Relaxed point defects in RuGa3 (P42/mnm)

Each is one defect in a periodic cell, named by the atoms that it adds and removes. Nearby atoms may have rearranged, and its site needn't be the most stable one. Unless it was free, the lattice is the bulk crystal's, which may come from another functional.

Ru in place of one Ga atom (Ga47Ru17, charge -4, atomic moments summing to 0.9 μB), loosely relaxed in r2SCAN+rVV10:
64
Lattice="6.4443 6.4443 -6.6944 6.4443 -6.4443 -6.6944 -6.4443 6.4443 -6.6944" pbc="T T T"
Ga 6.443 3.244 -16.751
Ru 8.637 4.245 -16.706
Ga 3.234 6.444 -16.743
Ru 4.228 8.621 -16.705
Ga 2.224 2.234 -15.23
Ga 8.665 2.235 -15.162
Ga 4.2 4.185 -15.17
Ga 2.213 8.679 -15.167
Ga 7.436 5.437 -14.936
Ga 5.417 7.405 -14.945
Ru 0.994 0.996 -13.627
Ga 9.698 0.042 -13.372
Ru 7.476 1.047 -13.379
Ga 6.417 3.204 -13.357
Ru 5.38 5.366 -13.388
Ru 1.037 7.495 -13.375
Ga 0.046 9.701 -13.357
Ga 3.203 6.415 -13.339
Ga 3.235 0.18 -13.186
Ga 0.207 3.241 -13.168
Ga 7.434 -0.996 -11.84
Ga 7.424 5.443 -11.825
Ga -0.993 7.406 -11.824
Ga 5.425 7.412 -11.824
Ga 1.021 -0.837 -11.746
Ga -0.856 1.004 -11.744
Ga 5.469 1 -11.749
Ga 4.039 4.028 -11.704
Ga 1.006 5.492 -11.739
Ga 8.666 2.227 -11.598
Ga 2.22 8.684 -11.595
Ru 1.835 1.861 -11.376
Ru 8.639 -2.17 -10.069
Ga 3.072 0.088 -10.128
Ga 0.078 3.083 -10.135
Ru -2.184 8.623 -10.071
Ru 4.237 8.641 -10.063
Ga 6.446 -3.243 -10.017
Ru 4.307 2.214 -9.969
Ga 6.432 3.286 -10.028
Ru 2.227 4.322 -9.972
Ga 3.299 6.431 -10.028
Ga 2.114 2.134 -8.64
Ga 4.233 -2.212 -8.474
Ga -2.198 4.215 -8.481
Ga 4.189 4.18 -8.388
Ga 7.444 -1 -8.254
Ga 7.461 5.42 -8.285
Ga -1.019 7.423 -8.258
Ga 5.415 7.463 -8.277
Ga 5.449 0.982 -8.244
Ga 0.993 5.461 -8.248
Ga 0 3.219 -6.753
Ru 5.44 -1.055 -6.682
Ga 3.223 0.012 -6.741
Ru 0.986 1.008 -6.679
Ru -1.041 5.42 -6.679
Ru 5.417 5.411 -6.653
Ga 4.255 -2.267 -4.916
Ga 2.215 2.233 -4.944
Ga -2.246 4.245 -4.904
Ga 4.212 4.196 -4.942
Ru 2.205 -2.192 -3.377
Ga 3.207 -0.002 -3.344

Ga in place of one Ru atom (Ga49Ru15, charge +1), relaxed in r2SCAN+rVV10:
64
Lattice="6.4443 6.4443 -6.6944 6.4443 -6.4443 -6.6944 -6.4443 6.4443 -6.6944" pbc="T T T"
Ga 7.339 5.302 -18.489
Ga 5.257 7.36 -18.541
Ga 6.463 3.168 -16.606
Ga 3.182 6.464 -16.619
Ga 4.298 4.284 -15.158
Ga 8.699 2.237 -15.147
Ga 2.23 8.707 -15.147
Ga 2.435 2.483 -14.815
Ga 0.987 0.982 -13.394
Ru 7.463 1.049 -13.392
Ga 6.459 3.251 -13.391
Ru 5.485 5.474 -13.391
Ga 3.251 6.452 -13.392
Ru 1.038 7.476 -13.394
Ga 2.431 2.479 -11.962
Ga 5.384 0.962 -11.88
Ga 0.985 5.392 -11.882
Ga 7.443 -0.981 -11.77
Ga -1.002 7.426 -11.765
Ga 8.698 2.235 -11.635
Ga 4.296 4.282 -11.627
Ga 2.229 8.705 -11.637
Ga 3.125 0.068 -10.182
Ga 0.074 3.129 -10.175
Ga 6.464 3.163 -10.18
Ga 3.183 6.464 -10.163
Ru 2.209 -2.172 -10.066
Ru -2.181 2.201 -10.069
Ru 4.245 2.194 -10.1
Ru 2.214 4.264 -10.085
Ru 8.657 -2.181 -10.004
Ru -2.199 8.639 -9.988
Ga 6.519 -3.318 -9.915
Ga -3.318 6.513 -9.906
Ga 4.184 -2.099 -8.54
Ga 2.214 2.227 -8.531
Ga -2.093 4.163 -8.523
Ga 4.213 4.183 -8.506
Ga 1.047 -0.958 -8.269
Ga -0.964 1.036 -8.272
Ga 5.443 0.981 -8.325
Ga 7.334 5.305 -8.3
Ga 1.001 5.466 -8.319
Ga 7.429 -1.055 -8.207
Ga -1.061 7.407 -8.208
Ga 5.25 7.367 -8.234
Ga 5.851 -3.346 -6.7
Ru 5.384 -0.994 -6.697
Ga 3.247 0.098 -6.698
Ru 1.063 1.068 -6.698
Ga 0.119 3.249 -6.701
Ga 6.358 3.15 -6.698
Ru -0.975 5.372 -6.697
Ru 5.407 5.378 -6.698
Ga -3.322 5.908 -6.692
Ga 3.141 6.319 -6.695
Ga 1.048 -0.957 -5.126
Ga -0.963 1.036 -5.122
Ga 4.184 -2.099 -4.855
Ga 2.214 2.226 -4.862
Ga -2.093 4.159 -4.872
Ga 4.212 4.181 -4.89
Ru 2.209 -2.171 -3.328
Ru -2.183 2.2 -3.327

Ga in place of one Ru atom (Ga49Ru15, charge +3), relaxed in r2SCAN+rVV10:
64
Lattice="6.4443 6.4443 -6.6944 6.4443 -6.4443 -6.6944 -6.4443 6.4443 -6.6944" pbc="T T T"
Ga 7.315 5.232 -18.436
Ga 5.203 7.29 -18.446
Ru 4.249 8.628 -16.747
Ga 6.462 3.141 -16.592
Ga 3.138 6.461 -16.622
Ga 4.306 4.297 -15.188
Ga 8.691 2.23 -15.133
Ga 2.213 8.705 -15.149
Ga 2.442 2.462 -14.853
Ga 0.914 0.919 -13.391
Ru 7.455 1.035 -13.393
Ga 6.444 3.24 -13.393
Ru 5.463 5.459 -13.391
Ga 3.249 6.466 -13.393
Ru 1.028 7.482 -13.393
Ga 2.451 2.465 -11.937
Ga 7.418 -0.995 -11.78
Ga 5.432 0.983 -11.836
Ga 1.006 5.466 -11.833
Ga -1.007 7.419 -11.778
Ga 8.692 2.228 -11.65
Ga 4.31 4.302 -11.588
Ga 2.211 8.706 -11.636
Ga 6.464 3.134 -10.193
Ga 3.13 6.464 -10.166
Ga 3.151 0.045 -10.119
Ru 4.238 2.197 -10.076
Ga 0.047 3.142 -10.131
Ru 2.204 4.251 -10.074
Ga 6.491 -3.302 -9.953
Ru 2.201 -2.182 -10.041
Ru 8.648 -2.193 -10.016
Ga -3.293 6.488 -9.966
Ru -2.206 8.64 -10.014
Ru 4.248 8.629 -10.035
Ga 4.202 -2.189 -8.477
Ga 2.207 2.224 -8.512
Ga -2.172 4.186 -8.492
Ga 4.203 4.181 -8.495
Ga 7.317 5.234 -8.352
Ga 1.033 -0.966 -8.257
Ga 7.451 -0.979 -8.258
Ga -0.971 1.03 -8.262
Ga 5.436 0.973 -8.313
Ga 0.974 5.448 -8.308
Ga 5.2 7.289 -8.34
Ga -1.013 7.424 -8.254
Ga 6.421 -3.194 -6.687
Ru 5.415 -1.019 -6.698
Ga 3.246 0.055 -6.697
Ru 1.052 1.061 -6.697
Ga 6.335 3.145 -6.701
Ga 0.053 3.242 -6.698
Ru -1.018 5.397 -6.697
Ru 5.445 5.431 -6.701
Ga 3.124 6.299 -6.696
Ga -3.222 6.363 -6.684
Ga 1.033 -0.965 -5.137
Ga -0.972 1.031 -5.132
Ga 4.201 -2.189 -4.919
Ga 2.206 2.223 -4.882
Ga -2.172 4.183 -4.904
Ga 4.204 4.18 -4.903
Ru 2.202 -2.183 -3.356

Ga in place of one Ru atom (Ga49Ru15, charge -1), loosely relaxed in r2SCAN+rVV10:
64
Lattice="6.4443 6.4443 -6.6944 6.4443 -6.4443 -6.6944 -6.4443 6.4443 -6.6944" pbc="T T T"
Ga 7.436 5.35 -18.486
Ga 5.286 7.424 -18.504
Ga 3.173 6.477 -16.668
Ga 6.454 3.217 -16.643
Ga 8.703 2.235 -15.151
Ga 2.201 8.699 -15.165
Ga 2.298 2.294 -15.084
Ga 4.211 4.213 -15.113
Ga 1.013 1.028 -13.392
Ru 7.471 1.053 -13.392
Ga 6.466 3.248 -13.392
Ru 5.457 5.448 -13.391
Ga 3.241 6.457 -13.389
Ru 1.039 7.473 -13.39
Ga 0.992 5.401 -11.854
Ga 7.463 -0.967 -11.789
Ga 5.431 0.981 -11.844
Ga -0.983 7.427 -11.778
Ga 2.296 2.289 -11.695
Ga 4.213 4.209 -11.671
Ga 8.702 2.229 -11.627
Ga 2.202 8.705 -11.622
Ga 3.174 0.048 -10.186
Ga 0.057 3.14 -10.157
Ru 4.273 2.198 -10.059
Ga 6.459 3.212 -10.142
Ru 2.219 4.266 -10.053
Ga 3.181 6.469 -10.116
Ru 2.207 -2.182 -10.027
Ru 8.656 -2.174 -10.036
Ru -2.204 2.22 -10.013
Ru -2.175 8.646 -10.031
Ga 6.498 -3.31 -9.932
Ga -3.271 6.492 -9.914
Ga 4.223 -2.08 -8.568
Ga 2.244 2.241 -8.494
Ga -2.107 4.205 -8.516
Ga 4.257 4.233 -8.489
Ga 1.032 -0.957 -8.263
Ga -0.98 1.013 -8.266
Ga 5.459 0.987 -8.305
Ga 7.427 5.341 -8.303
Ga 1.029 5.475 -8.294
Ga -1.013 7.414 -8.252
Ga 5.275 7.442 -8.254
Ga 7.439 -1.045 -8.228
Ga 5.873 -3.344 -6.698
Ru 5.405 -0.997 -6.698
Ga 3.247 0.074 -6.696
Ru 1.051 1.065 -6.695
Ga 0.082 3.246 -6.696
Ga 6.379 3.185 -6.691
Ru -0.965 5.396 -6.692
Ru 5.506 5.469 -6.695
Ga -3.273 6.084 -6.686
Ga 3.213 6.411 -6.68
Ga 1.031 -0.958 -5.132
Ga -0.98 1.012 -5.127
Ga 2.24 2.246 -4.9
Ga -2.108 4.192 -4.879
Ga 4.245 4.232 -4.909
Ga 4.226 -2.082 -4.829
Ru 2.21 -2.182 -3.371
Ru -2.207 2.21 -3.379

Ga in place of one Ru atom (Ga49Ru15, charge +2, atomic moments summing to 0.7 μB), relaxed in r2SCAN+rVV10:
64
Lattice="6.4443 6.4443 -6.6944 6.4443 -6.4443 -6.6944 -6.4443 6.4443 -6.6944" pbc="T T T"
Ga 7.333 5.288 -18.467
Ga 5.247 7.328 -18.499
Ga 6.464 3.16 -16.604
Ga 3.158 6.463 -16.627
Ga 4.306 4.293 -15.175
Ga 8.691 2.236 -15.14
Ga 2.223 8.704 -15.15
Ga 2.442 2.474 -14.828
Ga 0.97 0.966 -13.393
Ru 7.459 1.045 -13.392
Ga 6.451 3.247 -13.391
Ru 5.477 5.471 -13.391
Ga 3.253 6.459 -13.391
Ru 1.039 7.479 -13.392
Ga 5.391 0.969 -11.87
Ga 2.436 2.468 -11.948
Ga 0.989 5.411 -11.87
Ga 7.437 -0.984 -11.773
Ga -0.997 7.433 -11.769
Ga 8.689 2.234 -11.641
Ga 4.301 4.289 -11.614
Ga 2.223 8.702 -11.633
Ga 3.137 0.063 -10.159
Ga 0.067 3.127 -10.16
Ga 6.463 3.157 -10.182
Ga 3.158 6.463 -10.156
Ru 2.209 -2.174 -10.057
Ru -2.188 2.194 -10.067
Ru 4.243 2.198 -10.092
Ru 2.207 4.257 -10.086
Ru 8.652 -2.187 -10.003
Ru -2.199 8.642 -9.997
Ga 6.511 -3.318 -9.93
Ga -3.305 6.506 -9.932
Ga 4.187 -2.119 -8.517
Ga 2.211 2.226 -8.526
Ga -2.109 4.173 -8.522
Ga 4.209 4.183 -8.5
Ga 1.041 -0.96 -8.266
Ga -0.967 1.036 -8.27
Ga 5.447 0.988 -8.321
Ga 7.334 5.287 -8.317
Ga 0.994 5.461 -8.316
Ga 5.243 7.331 -8.281
Ga 7.434 -1.034 -8.219
Ga -1.054 7.413 -8.218
Ga 6.014 -3.298 -6.703
Ru 5.392 -0.991 -6.698
Ga 3.246 0.093 -6.697
Ru 1.058 1.066 -6.697
Ga 0.097 3.246 -6.698
Ga 6.361 3.155 -6.698
Ru -0.985 5.377 -6.697
Ru 5.423 5.4 -6.698
Ga -3.301 5.997 -6.691
Ga 3.138 6.318 -6.695
Ga 1.04 -0.96 -5.128
Ga -0.967 1.035 -5.122
Ga 4.187 -2.124 -4.883
Ga 2.211 2.225 -4.866
Ga -2.11 4.168 -4.875
Ga 4.207 4.18 -4.898
Ru 2.209 -2.175 -3.339
Ru -2.188 2.194 -3.327

One interstitial Ga atom (Ga109Ru36, charge +3), relaxed in r2SCAN+rVV10:
145
Lattice="6.4443 -12.8886 0 12.8886 0 -6.6944 0 6.4443 13.3888" pbc="T T T"
Ga 16.108 -6.45 -6.669
Ga 18.33 -11.871 -5.129
Ga 13.879 -7.441 -5.114
Ga 13.764 -1.062 -5.103
Ga 15.107 -10.658 -4.925
Ga 17.094 -8.67 -4.922
Ga 15.093 -4.198 -4.907
Ga 10.652 -2.227 -4.919
Ga 12.885 -9.657 -3.366
Ga 9.664 0.002 -3.352
Ru 17.132 -10.694 -3.348
Ru 15.078 -8.641 -3.344
Ga 9.675 -6.442 -3.339
Ga 16.096 -6.45 -3.343
Ru 10.701 -4.244 -3.346
Ga 12.903 -3.209 -3.34
Ru 8.637 -2.19 -3.341
Ga 15.116 -10.657 -1.775
Ga 10.676 -8.665 -1.781
Ga 17.096 -8.667 -1.766
Ga 8.675 -4.219 -1.775
Ga 15.099 -4.198 -1.778
Ga 10.652 -2.23 -1.766
Ga 11.946 -11.857 -1.593
Ga 7.44 -7.437 -1.575
Ga 13.884 -7.435 -1.575
Ga 11.895 -5.453 -1.576
Ga 13.769 -1.054 -1.59
Ga 7.424 -1.003 -1.569
Ga 11.884 1.018 -1.563
Ga 3.222 -0.005 -0.546
Ru 7.494 -11.868 0.013
Ga 6.439 -9.673 -0.019
Ga 12.919 -9.649 -0.023
Ru 5.417 -7.475 0.005
Ru 11.86 -7.475 0.007
Ga 9.669 -6.443 -0.004
Ga 16.107 -6.45 0.009
Ru 7.472 -5.417 -0.004
Ru 13.917 -5.415 -0.006
Ga 6.457 -3.217 -0.013
Ga 12.859 -3.24 0.023
Ru 5.393 -1.027 0.017
Ru 11.86 -1.023 0.006
Ga 9.666 -0.003 0.003
Ru 7.473 1.021 -0.006
Ru 13.939 1.025 -0.015
Ga 12.875 3.215 0.013
Ga 7.441 -7.428 1.569
Ga 13.881 -7.438 1.578
Ga 5.452 -5.462 1.574
Ga 11.893 -5.455 1.576
Ga 7.446 -1.021 1.565
Ga 13.831 -1.033 1.595
Ga 11.908 1.002 1.57
Ga 5.566 1.055 1.591
Ga 8.595 -10.534 1.746
Ga 4.291 -2.355 1.748
Ga 10.679 -8.694 1.779
Ga 17.102 -8.671 1.777
Ga 8.681 -4.222 1.767
Ga 15.101 -4.225 1.782
Ga 10.661 -2.234 1.776
Ga 8.68 2.229 1.767
Ga 3.216 0.003 2.074
Ga 6.413 -9.621 3.348
Ru 8.641 -8.628 3.347
Ru 15.075 -8.647 3.347
Ga 9.681 -6.441 3.341
Ga 16.102 -6.449 3.341
Ru 4.247 -4.262 3.349
Ru 17.138 -4.253 3.35
Ru 10.699 -4.249 3.344
Ga 6.475 -3.269 3.35
Ru 8.644 -2.197 3.348
Ru 2.218 -2.13 3.349
Ru 4.226 2.128 3.346
Ru 10.695 2.188 3.342
Ga 6.429 3.208 3.345
Ga 12.884 3.216 3.349
Ga 12.892 -3.233 3.367
Ru 15.082 -2.197 3.354
Ga 9.668 -0.004 3.352
Ga 3.229 -0.003 4.603
Ga 10.683 -8.692 4.908
Ga 8.684 -4.221 4.923
Ga 15.114 -4.217 4.924
Ga 4.292 -2.355 4.949
Ga 10.67 -2.233 4.926
Ga 8.681 2.225 4.92
Ga 2.154 2.353 4.949
Ga 10.65 4.214 4.916
Ga 7.436 -7.428 5.121
Ga 13.882 -7.438 5.113
Ga 5.446 -5.463 5.127
Ga 11.898 -5.45 5.115
Ga 18.347 -5.441 5.128
Ga 7.448 -1.018 5.13
Ga 13.879 -1 5.131
Ga 11.89 0.983 5.119
Ga 5.568 1.059 5.103
Ru 5.416 -7.474 6.699
Ru 11.86 -7.476 6.687
Ga 9.669 -6.44 6.669
Ga 16.103 -6.442 6.695
Ru 7.472 -5.415 6.689
Ru 13.913 -5.418 6.69
Ga 6.45 -3.218 6.712
Ga 12.889 -3.223 6.695
Ru 5.395 -1.023 6.682
Ru 11.864 -1.028 6.7
Ga 9.674 -0.003 6.697
Ru 7.478 1.023 6.7
Ru 13.917 1.031 6.703
Ga 6.48 3.241 6.713
Ga 12.85 3.201 6.678
Ru 11.854 5.42 6.689
Ga 3.22 -0.002 7.228
Ga 7.435 -7.439 8.262
Ga 5.449 -5.454 8.271
Ga 11.899 -5.445 8.259
Ga 7.43 -1.005 8.262
Ga 5.502 1.03 8.286
Ga 11.896 0.992 8.277
Ga 7.442 5.459 8.271
Ga 8.667 -4.208 8.458
Ga 4.228 -2.272 8.463
Ga 10.663 -2.229 8.465
Ga 8.682 2.228 8.474
Ga 2.213 2.272 8.458
Ga 4.235 4.213 8.463
Ga 9.67 -6.446 9.907
Ru 10.695 -4.249 10.036
Ga 6.444 -3.223 10.042
Ru 8.639 -2.193 10.04
Ru 4.25 2.197 10.047
Ga 6.449 3.225 10.039
Ru 2.194 4.246 10.038
Ga 3.22 -0.001 10.172
Ga 8.661 -4.174 11.621
Ga 4.221 -2.238 11.625
Ga 2.209 2.229 11.621
Ga 4.233 4.168 11.626
Ga 5.453 0.992 11.821
Ga 0.938 5.412 11.795

One Ga vacancy (Ga107Ru36, charge -3), relaxed in r2SCAN+rVV10:
143
Lattice="6.4443 -12.8886 0 12.8886 0 -6.6944 0 6.4443 13.3888" pbc="T T T"
Ga 18.437 -11.694 -5.248
Ga 13.889 -7.432 -5.128
Ga 17.155 -8.711 -5.011
Ga 15.114 -10.648 -4.926
Ga 15.101 -4.209 -4.905
Ga 10.666 -2.223 -4.926
Ru 17.141 -10.683 -3.369
Ru 15.078 -8.633 -3.354
Ga 16.142 -6.456 -3.386
Ga 12.884 -3.22 -3.352
Ru 8.642 -2.189 -3.352
Ga 9.717 -0.003 -3.406
Ga 12.888 -9.666 -3.347
Ga 9.616 -6.441 -3.289
Ru 10.691 -4.255 -3.343
Ga 15.129 -10.665 -1.791
Ga 10.663 -8.685 -1.769
Ga 17.129 -8.668 -1.809
Ga 8.667 -4.221 -1.769
Ga 15.114 -4.225 -1.769
Ga 10.66 -2.233 -1.776
Ga 8.621 -10.621 -1.683
Ga 11.888 -11.9 -1.567
Ga 13.89 -7.44 -1.573
Ga 11.883 -5.456 -1.564
Ga 7.455 -0.993 -1.579
Ga 13.883 -1 -1.569
Ga 11.895 0.993 -1.603
Ga 7.34 -7.639 -1.446
Ru 7.538 -11.984 -0.004
Ga 12.893 -9.668 -0.008
Ru 11.859 -7.477 0.006
Ru 5.35 -7.349 0.004
Ga 9.641 -6.486 -0.001
Ga 3.197 -6.382 0.004
Ga 16.113 -6.443 0.001
Ru 7.493 -5.416 -0.002
Ru 13.917 -5.419 0.007
Ga 6.478 -3.233 -0.003
Ga 12.896 -3.223 0.005
Ru 5.441 -1.048 0.002
Ru 11.855 -1.032 0
Ga 3.247 -0.062 -0.004
Ga 9.674 0.009 -0.024
Ru 7.481 1.028 -0.008
Ru 13.913 1.024 -0.017
Ga 7.344 -7.634 1.451
Ga 13.89 -7.434 1.575
Ga 11.881 -5.455 1.57
Ga 5.473 -5.433 1.591
Ga 0.972 -1.009 1.589
Ga 7.457 -0.996 1.568
Ga 13.89 -0.992 1.574
Ga 5.443 0.991 1.561
Ga 11.892 0.998 1.559
Ga 8.62 -10.623 1.685
Ga 10.659 -8.684 1.772
Ga 17.108 -8.671 1.768
Ga 8.663 -4.226 1.775
Ga 15.122 -4.222 1.792
Ga 4.228 -2.236 1.786
Ga 10.658 -2.235 1.772
Ga 8.667 2.231 1.77
Ga 6.444 -9.666 3.227
Ga 12.887 -9.665 3.341
Ru 8.635 -8.649 3.332
Ru 15.084 -8.636 3.345
Ga 9.617 -6.44 3.298
Ru 10.693 -4.252 3.349
Ga 6.447 -3.227 3.347
Ga 3.193 0.01 3.306
Ga 9.667 0 3.347
Ru 4.255 2.188 3.338
Ru 10.693 2.192 3.337
Ga 12.886 3.227 3.347
Ga 16.16 -6.448 3.395
Ru 4.252 -4.242 3.366
Ru 17.142 -4.239 3.361
Ga 12.89 -3.223 3.353
Ru 2.192 -2.202 3.366
Ru 8.64 -2.192 3.356
Ru 15.078 -2.187 3.356
Ga 10.655 -8.666 4.902
Ga 8.67 -4.217 4.925
Ga 15.118 -4.204 4.922
Ga 4.22 -2.219 4.931
Ga 10.666 -2.231 4.923
Ga 2.206 2.225 4.885
Ga 8.674 2.235 4.922
Ga 10.67 4.226 4.918
Ga 7.436 -7.44 5.1
Ga 13.896 -7.433 5.124
Ga 11.887 -5.454 5.119
Ga 5.448 -5.442 5.134
Ga 7.441 -0.998 5.135
Ga 13.89 -0.99 5.133
Ga 5.443 0.993 5.12
Ga 11.876 0.996 5.126
Ga 6.442 -9.669 6.66
Ru 5.416 -7.472 6.69
Ru 11.86 -7.47 6.686
Ga 9.664 -6.446 6.692
Ga 16.136 -6.403 6.695
Ru 7.472 -5.416 6.699
Ru 13.918 -5.411 6.688
Ga 6.446 -3.22 6.727
Ga 12.884 -3.22 6.702
Ru 5.42 -1.023 6.711
Ru 11.852 -1.028 6.702
Ga 3.222 0.001 6.694
Ga 9.659 -0.008 6.718
Ru 7.478 1.033 6.693
Ru 13.892 1.048 6.692
Ga 6.437 3.223 6.688
Ga 12.855 3.233 6.696
Ru 11.84 5.416 6.695
Ga 7.441 -7.446 8.255
Ga 5.452 -5.449 8.288
Ga 11.887 -5.448 8.267
Ga 7.438 -0.993 8.297
Ga 5.45 1 8.263
Ga 11.878 0.993 8.273
Ga 7.449 5.457 8.257
Ga 8.648 -4.22 8.503
Ga 4.238 -2.224 8.503
Ga 10.648 -2.224 8.484
Ga 2.224 2.22 8.458
Ga 8.673 2.233 8.47
Ga 4.219 4.225 8.463
Ru 10.698 -4.255 10.048
Ru 4.252 2.202 10.022
Ga 6.449 3.22 10.046
Ru 2.192 4.242 10.022
Ga 9.635 -6.432 10.08
Ru 8.636 -2.205 10.063
Ga 3.251 -0.01 10.082
Ga 6.445 -3.222 10.159
Ga 2.216 2.237 11.602
Ga 4.232 4.21 11.598
Ga 4.269 -2.266 11.704
Ga 5.472 1.009 11.799
Ga 0.971 5.433 11.798
Ga 5.545 -5.253 11.938
